Relaxed structures from a DFT study of the Lomer edge dislocation in AlP (F-43m)

They can include metastable forms and reference structures, such as a clean host or a free molecule. Learned potentials proposed many of the starting structures, and made any amorphous part.

A clean dipole's atoms and cell (140 Al and 140 P atoms), relaxed in r2SCAN:
280
Lattice="19.8206 -19.3416 -1.9762 18.8205 19.3416 1.9928 0 0 7.7474" pbc="T T T"
Al 27.928 -7.449 -0.053
P 29.944 -6.114 -0.076
P 25.951 -5.968 -0.06
Al 19.612 -18.671 -0.026
P 17.728 -17.284 -0.022
P 21.615 -17.274 -0.023
Al 16.239 -13.171 -0.006
Al 20.092 -13.137 -0.018
Al 23.952 -13.113 -0.023
P 14.373 -11.77 0.02
P 18.177 -11.788 -0.005
P 22.045 -11.714 -0.022
P 25.946 -11.737 -0.022
Al 8.585 -7.752 0.039
Al 12.444 -7.799 0.037
Al 16.259 -7.768 0.014
Al 20.086 -7.621 -0.007
Al 24.005 -7.434 -0.038
P 10.517 -6.502 0.031
P 14.329 -6.451 0.026
P 6.751 -6.311 0.031
P 18.099 -6.324 0.01
P 21.953 -6.152 -0.013
Al 11.989 -2.721 0.029
Al 15.706 -2.431 0.024
Al 9.165 -2.335 0.022
Al 5.344 -2.125 0.023
Al 19.318 -2.133 0.021
Al 36.245 -2.095 0.023
Al 32.35 -2.047 0.009
Al 23.205 -1.895 0.007
P 13.724 -1.183 0.026
P 7.386 -0.784 0.022
P 3.482 -0.702 0.018
P 17.28 -0.747 0.022
P 34.376 -0.693 0.02
P 21.049 -0.622 0.023
P 30.514 -0.603 0.008
P 24.785 -0.237 -0.013
P 10.859 0.159 1.188
P 28.03 -3.121 1.702
Al 29.959 -4.644 1.825
Al 24.057 0.918 1.812
Al 17.988 -15.917 1.912
Al 21.844 -15.902 1.912
P 16.12 -14.528 1.923
P 19.959 -14.512 1.917
P 23.849 -14.51 1.911
Al 18.226 -10.432 1.934
Al 22.094 -10.315 1.914
Al 25.963 -10.293 1.902
P 16.301 -9.098 1.948
P 20.127 -9 1.927
P 24.028 -8.865 1.902
P 27.935 -8.903 1.89
Al 21.811 -4.766 1.931
Al 25.926 -4.487 1.86
P 8.749 -3.652 1.949
P 32.097 -3.428 1.927
P 23.665 -3.289 1.92
Al 13.171 0.134 1.876
P 9.617 1.868 1.868
P 14.663 1.923 1.949
P 10.065 7.482 1.949
Al 12.049 11.767 1.935
Al 14.388 -10.449 1.957
P 12.484 -9.099 1.973
Al 10.463 -5.212 1.968
Al 14.225 -5.156 1.968
Al 6.837 -4.961 1.952
Al 17.958 -4.996 1.963
P 12.307 -3.861 2.021
P 15.991 -3.673 1.992
P 5.063 -3.464 1.963
P 19.717 -3.478 1.955
Al 7.531 0.582 1.953
Al 16.803 0.582 1.958
Al 3.668 0.665 1.955
Al 20.599 0.712 1.962
Al 30.592 0.73 1.968
Al 34.529 0.679 1.96
P 5.686 2.035 1.952
P 18.556 2.102 1.969
P 32.634 2.092 1.976
P 22.234 2.379 1.956
P 28.858 2.445 2.048
Al 12.026 6.003 1.954
Al 8.048 6.151 1.969
Al 15.999 6.16 1.971
Al 19.844 6.32 2
Al 31.251 6.273 2.029
P 13.959 7.46 1.96
P 17.868 7.626 1.989
P 21.744 7.686 2.026
P 25.526 7.731 2.045
P 29.403 7.696 2.041
Al 15.969 11.715 1.975
Al 19.863 11.742 2.002
Al 23.637 11.728 2.025
P 14.059 13.116 1.965
P 17.945 13.101 1.993
P 21.787 13.148 2.013
Al 20.296 17.252 2.009
P 18.423 18.644 2.005
Al 23.675 6.343 2.061
Al 27.467 6.443 2.074
P 26.603 2.202 2.246
Al 26.697 0.142 3.624
Al 28.359 -1.812 3.713
Al 19.661 -18.676 3.847
Al 23.948 -13.113 3.845
P 25.944 -11.739 3.828
Al 24.01 -7.43 3.835
Al 27.93 -7.44 3.82
P 29.933 -6.084 3.783
P 25.956 -5.96 3.801
P 17.805 -17.276 3.851
P 21.644 -17.271 3.851
Al 16.227 -13.181 3.869
Al 20.085 -13.139 3.856
P 14.368 -11.77 3.893
P 18.167 -11.793 3.868
P 22.038 -11.714 3.851
Al 8.579 -7.753 3.913
Al 12.441 -7.798 3.905
Al 16.265 -7.778 3.889
Al 20.1 -7.633 3.87
P 10.509 -6.506 3.905
P 14.334 -6.465 3.899
P 6.766 -6.285 3.904
P 18.114 -6.347 3.886
P 21.958 -6.155 3.868
Al 11.755 -2.526 3.9
Al 9.192 -2.367 3.898
Al 15.544 -2.33 3.895
Al 5.367 -2.109 3.895
Al 19.274 -2.13 3.888
Al 36.24 -2.096 3.886
Al 23.146 -1.967 3.859
Al 32.335 -2.042 3.861
P 13.522 -1.023 3.898
P 7.421 -0.779 3.895
P 3.487 -0.704 3.891
P 17.22 -0.745 3.9
P 34.368 -0.694 3.891
P 21.013 -0.623 3.903
P 30.483 -0.607 3.905
P 24.397 -0.027 3.896
Al 10.031 3.204 3.892
Al 14.289 3.259 3.897
Al 5.918 3.402 3.889
Al 18.203 3.449 3.907
Al 32.986 3.447 3.908
Al 21.959 3.644 3.928
P 12.102 4.507 3.89
P 8.038 4.653 3.885
P 16.135 4.758 3.903
P 19.985 4.962 3.918
Al 10.054 8.948 3.878
Al 13.952 8.897 3.896
Al 17.861 8.999 3.924
P 12.02 10.34 3.877
P 15.896 10.323 3.915
P 19.798 10.378 3.946
Al 14.175 14.503 3.908
Al 18.086 14.479 3.933
P 16.198 15.867 3.928
P 20.055 15.889 3.943
Al 29.269 3.679 4.04
P 31.215 4.946 3.962
P 23.854 4.969 3.958
P 27.534 5.204 4.038
Al 21.719 9.016 3.968
Al 25.489 9.031 3.975
Al 29.36 8.978 3.987
P 27.427 10.291 3.97
P 23.603 10.405 3.966
Al 21.927 14.505 3.952
Al 25.843 3.675 4.06
Al 29.98 -4.681 5.736
Al 25.913 -4.519 5.742
P 28.038 -3.223 5.66
Al 17.98 -15.918 5.795
Al 21.833 -15.901 5.79
P 16.11 -14.53 5.809
P 19.95 -14.512 5.794
P 23.829 -14.504 5.786
Al 14.389 -10.449 5.831
Al 18.228 -10.434 5.806
Al 22.1 -10.316 5.788
Al 25.977 -10.311 5.774
P 12.495 -9.088 5.845
P 16.303 -9.1 5.826
P 20.13 -9.004 5.806
P 24.04 -8.871 5.774
P 27.938 -8.905 5.76
Al 10.464 -5.211 5.84
Al 14.224 -5.156 5.831
Al 17.96 -4.992 5.81
Al 21.814 -4.753 5.802
P 12.307 -3.859 5.782
P 8.748 -3.654 5.846
P 15.991 -3.671 5.8
P 5.062 -3.462 5.83
P 19.719 -3.47 5.821
P 32.089 -3.41 5.802
P 23.674 -3.27 5.804
Al 7.537 0.581 5.836
Al 16.752 0.578 5.84
Al 3.686 0.663 5.827
Al 20.505 0.699 5.846
Al 34.657 0.663 5.833
Al 30.877 0.766 5.846
P 14.626 1.922 5.849
P 5.696 2.036 5.828
P 18.486 2.101 5.846
P 32.847 2.104 5.845
Al 12.028 6 5.828
Al 8.047 6.15 5.799
Al 16.007 6.156 5.839
P 10.066 7.48 5.811
P 13.964 7.455 5.829
Al 12.039 11.782 5.804
P 14.057 13.118 5.846
Al 6.836 -4.961 5.854
Al 13.15 0.124 5.921
P 9.621 1.865 5.918
P 29.162 2.291 5.926
P 22.071 2.374 5.882
Al 19.856 6.308 5.854
Al 23.72 6.282 5.917
Al 31.244 6.273 5.9
P 17.879 7.619 5.852
P 21.776 7.645 5.892
P 25.51 7.744 5.921
P 29.389 7.687 5.933
Al 15.967 11.717 5.854
Al 19.859 11.748 5.88
Al 23.653 11.741 5.898
P 17.942 13.105 5.871
P 21.789 13.146 5.888
Al 20.297 17.253 5.879
P 18.421 18.643 5.878
Al 24.005 1.081 5.961
P 25.838 2.434 6.035
Al 27.433 6.453 5.976
Al 27.417 0.658 6.249
P 10.841 0.142 6.613
Al 28.298 -1.6 7.447
P 12.017 10.34 7.743
Al 14.267 3.284 7.774
Al 5.895 3.414 7.763
Al 9.88 3.379 7.766
Al 32.973 3.444 7.797
Al 18.182 3.451 7.784
Al 21.891 3.689 7.8
Al 29.266 3.682 7.803
P 12.059 4.529 7.767
P 7.94 4.772 7.759
P 16.119 4.771 7.78
P 19.934 4.994 7.804
P 31.207 4.953 7.838
Al 10.053 8.94 7.75
Al 13.951 8.894 7.765
Al 17.865 8.989 7.794
Al 21.723 9.008 7.82
P 15.9 10.315 7.786
P 27.426 10.291 7.844
P 19.801 10.371 7.811
P 23.601 10.406 7.834
Al 14.17 14.517 7.782
Al 18.082 14.487 7.808
Al 21.926 14.508 7.822
P 16.193 15.879 7.803
P 20.054 15.893 7.817
P 23.799 4.998 7.902
P 27.469 5.135 7.902
Al 25.486 9.033 7.859
Al 29.372 8.996 7.855
Al 25.729 3.635 7.994

A clean dipole's atoms and cell (140 Al and 140 P atoms, net moment 2 μB), relaxed in r2SCAN:
280
Lattice="19.821 -19.3411 -1.9748 18.8212 19.3411 1.9936 0 0 7.7474" pbc="T T T"
Al 27.928 -7.448 -0.052
P 29.945 -6.113 -0.074
P 25.951 -5.967 -0.059
Al 19.613 -18.671 -0.025
P 17.728 -17.283 -0.021
P 21.616 -17.273 -0.022
Al 16.24 -13.17 -0.005
Al 20.092 -13.136 -0.017
Al 23.953 -13.112 -0.023
P 14.374 -11.769 0.02
P 18.177 -11.788 -0.005
P 22.045 -11.714 -0.021
P 25.947 -11.737 -0.021
Al 8.585 -7.751 0.039
Al 12.444 -7.799 0.037
Al 16.26 -7.768 0.014
Al 20.086 -7.621 -0.007
Al 24.005 -7.433 -0.037
P 10.517 -6.502 0.031
P 14.329 -6.451 0.027
P 6.751 -6.311 0.031
P 18.099 -6.323 0.011
P 21.954 -6.151 -0.013
Al 11.989 -2.721 0.03
Al 15.706 -2.431 0.025
Al 9.165 -2.335 0.021
Al 5.344 -2.125 0.023
Al 19.318 -2.133 0.021
Al 36.246 -2.095 0.025
Al 32.351 -2.046 0.01
Al 23.205 -1.894 0.008
P 13.724 -1.183 0.026
P 7.386 -0.784 0.021
P 3.482 -0.702 0.017
P 17.281 -0.747 0.022
P 34.378 -0.692 0.022
P 21.05 -0.621 0.024
P 30.515 -0.603 0.009
P 24.785 -0.237 -0.012
P 10.859 0.159 1.188
P 28.031 -3.121 1.703
Al 29.96 -4.644 1.826
Al 24.056 0.917 1.812
Al 17.989 -15.917 1.912
Al 21.845 -15.902 1.913
P 16.12 -14.527 1.923
P 19.96 -14.512 1.917
P 23.85 -14.51 1.912
Al 18.226 -10.432 1.934
Al 22.094 -10.315 1.914
Al 25.964 -10.293 1.903
P 16.301 -9.098 1.949
P 20.128 -8.999 1.928
P 24.028 -8.864 1.902
P 27.936 -8.902 1.891
Al 21.811 -4.765 1.932
Al 25.927 -4.486 1.861
P 8.749 -3.652 1.949
P 32.098 -3.427 1.928
P 23.665 -3.289 1.921
Al 13.171 0.135 1.876
P 9.617 1.868 1.868
P 14.664 1.923 1.949
P 10.065 7.482 1.948
Al 12.05 11.767 1.935
Al 14.388 -10.448 1.957
P 12.485 -9.099 1.973
Al 10.463 -5.212 1.968
Al 14.225 -5.156 1.968
Al 6.837 -4.961 1.952
Al 17.959 -4.996 1.964
P 12.307 -3.861 2.021
P 15.992 -3.673 1.992
P 5.063 -3.464 1.963
P 19.717 -3.477 1.955
Al 7.532 0.582 1.953
Al 16.803 0.582 1.958
Al 3.668 0.665 1.954
Al 20.599 0.712 1.963
Al 30.593 0.73 1.969
Al 34.531 0.679 1.962
P 5.686 2.035 1.951
P 18.557 2.102 1.969
P 32.636 2.092 1.978
P 22.233 2.379 1.957
P 28.86 2.445 2.049
Al 12.026 6.003 1.953
Al 8.048 6.151 1.969
Al 16 6.16 1.971
Al 19.844 6.32 2
Al 31.252 6.273 2.03
P 13.959 7.46 1.96
P 17.869 7.626 1.989
P 21.745 7.686 2.026
P 25.526 7.73 2.045
P 29.404 7.696 2.042
Al 15.97 11.715 1.975
Al 19.864 11.741 2.003
Al 23.638 11.727 2.025
P 14.06 13.116 1.965
P 17.946 13.101 1.993
P 21.787 13.148 2.013
Al 20.297 17.252 2.009
P 18.424 18.644 2.005
Al 23.676 6.342 2.061
Al 27.468 6.443 2.075
P 26.604 2.201 2.247
Al 26.698 0.142 3.624
Al 28.36 -1.812 3.714
Al 19.661 -18.675 3.848
Al 23.948 -13.112 3.846
P 25.944 -11.738 3.828
Al 24.011 -7.43 3.836
Al 27.931 -7.44 3.821
P 29.934 -6.083 3.784
P 25.956 -5.96 3.802
P 17.805 -17.276 3.851
P 21.645 -17.27 3.851
Al 16.228 -13.18 3.87
Al 20.085 -13.138 3.857
P 14.368 -11.77 3.893
P 18.168 -11.792 3.869
P 22.039 -11.714 3.851
Al 8.579 -7.752 3.913
Al 12.442 -7.798 3.906
Al 16.265 -7.778 3.889
Al 20.1 -7.633 3.871
P 10.509 -6.507 3.905
P 14.335 -6.465 3.899
P 6.766 -6.285 3.904
P 18.115 -6.347 3.887
P 21.958 -6.154 3.868
Al 11.755 -2.525 3.9
Al 9.191 -2.367 3.898
Al 15.544 -2.33 3.895
Al 5.367 -2.109 3.895
Al 19.274 -2.13 3.888
Al 36.242 -2.096 3.887
Al 23.147 -1.967 3.86
Al 32.336 -2.042 3.862
P 13.522 -1.023 3.897
P 7.421 -0.779 3.895
P 3.487 -0.704 3.891
P 17.22 -0.745 3.9
P 34.369 -0.694 3.893
P 21.014 -0.623 3.904
P 30.484 -0.607 3.906
P 24.397 -0.026 3.896
Al 10.031 3.204 3.891
Al 14.29 3.26 3.897
Al 5.918 3.402 3.888
Al 18.204 3.449 3.907
Al 32.987 3.447 3.909
Al 21.96 3.644 3.929
P 12.102 4.507 3.889
P 8.038 4.653 3.885
P 16.136 4.758 3.903
P 19.985 4.962 3.918
Al 10.054 8.948 3.878
Al 13.953 8.897 3.896
Al 17.861 8.999 3.924
P 12.02 10.34 3.877
P 15.897 10.323 3.914
P 19.798 10.378 3.946
Al 14.176 14.503 3.908
Al 18.087 14.479 3.933
P 16.199 15.867 3.928
P 20.056 15.889 3.944
Al 29.27 3.679 4.041
P 31.216 4.946 3.963
P 23.855 4.968 3.959
P 27.535 5.204 4.039
Al 21.72 9.016 3.969
Al 25.49 9.031 3.976
Al 29.361 8.978 3.987
P 27.428 10.291 3.971
P 23.604 10.405 3.967
Al 21.928 14.505 3.952
Al 25.844 3.674 4.06
Al 29.981 -4.681 5.737
Al 25.914 -4.518 5.743
P 28.039 -3.223 5.661
Al 17.981 -15.917 5.795
Al 21.834 -15.901 5.791
P 16.11 -14.53 5.809
P 19.95 -14.511 5.795
P 23.829 -14.503 5.787
Al 14.389 -10.449 5.831
Al 18.229 -10.433 5.807
Al 22.1 -10.316 5.789
Al 25.977 -10.31 5.775
P 12.495 -9.088 5.846
P 16.303 -9.1 5.827
P 20.131 -9.003 5.807
P 24.041 -8.871 5.774
P 27.939 -8.905 5.761
Al 10.464 -5.211 5.84
Al 14.224 -5.155 5.831
Al 17.96 -4.991 5.81
Al 21.815 -4.752 5.803
P 12.307 -3.858 5.783
P 8.748 -3.654 5.846
P 15.991 -3.671 5.801
P 5.062 -3.462 5.829
P 19.719 -3.47 5.821
P 32.09 -3.41 5.803
P 23.675 -3.27 5.805
Al 7.537 0.581 5.836
Al 16.752 0.579 5.84
Al 3.686 0.663 5.827
Al 20.505 0.7 5.847
Al 34.658 0.663 5.834
Al 30.878 0.766 5.847
P 14.626 1.922 5.849
P 5.696 2.036 5.827
P 18.486 2.101 5.846
P 32.848 2.104 5.846
Al 12.029 6 5.827
Al 8.047 6.151 5.798
Al 16.008 6.156 5.839
P 10.067 7.48 5.811
P 13.965 7.455 5.829
Al 12.039 11.782 5.804
P 14.058 13.118 5.846
Al 6.835 -4.961 5.854
Al 13.15 0.123 5.921
P 9.621 1.866 5.917
P 29.163 2.291 5.927
P 22.072 2.374 5.882
Al 19.857 6.308 5.855
Al 23.721 6.282 5.917
Al 31.246 6.273 5.9
P 17.88 7.619 5.852
P 21.777 7.644 5.892
P 25.511 7.743 5.921
P 29.39 7.687 5.934
Al 15.968 11.717 5.854
Al 19.86 11.748 5.88
Al 23.654 11.74 5.899
P 17.943 13.105 5.871
P 21.79 13.145 5.888
Al 20.298 17.252 5.879
P 18.422 18.643 5.878
Al 24.006 1.082 5.961
P 25.839 2.434 6.035
Al 27.434 6.452 5.976
Al 27.418 0.658 6.249
P 10.841 0.143 6.612
Al 28.3 -1.599 7.448
Al 10.053 8.94 7.75
P 12.017 10.34 7.743
Al 14.267 3.284 7.774
Al 5.895 3.414 7.763
Al 9.88 3.379 7.765
Al 32.974 3.444 7.798
Al 18.182 3.451 7.784
Al 21.892 3.689 7.8
Al 29.267 3.682 7.804
P 12.06 4.529 7.767
P 7.94 4.772 7.758
P 16.12 4.771 7.78
P 19.934 4.994 7.804
P 31.208 4.953 7.839
Al 13.951 8.894 7.765
Al 17.866 8.989 7.794
Al 21.724 9.008 7.82
P 15.9 10.315 7.786
P 27.427 10.291 7.845
P 19.801 10.37 7.811
P 23.601 10.405 7.834
Al 14.17 14.516 7.782
Al 18.082 14.487 7.808
Al 21.927 14.507 7.822
P 16.194 15.879 7.803
P 20.054 15.893 7.817
P 23.8 4.998 7.903
P 27.47 5.134 7.902
Al 25.487 9.033 7.859
Al 29.373 8.996 7.856
Al 25.731 3.635 7.994
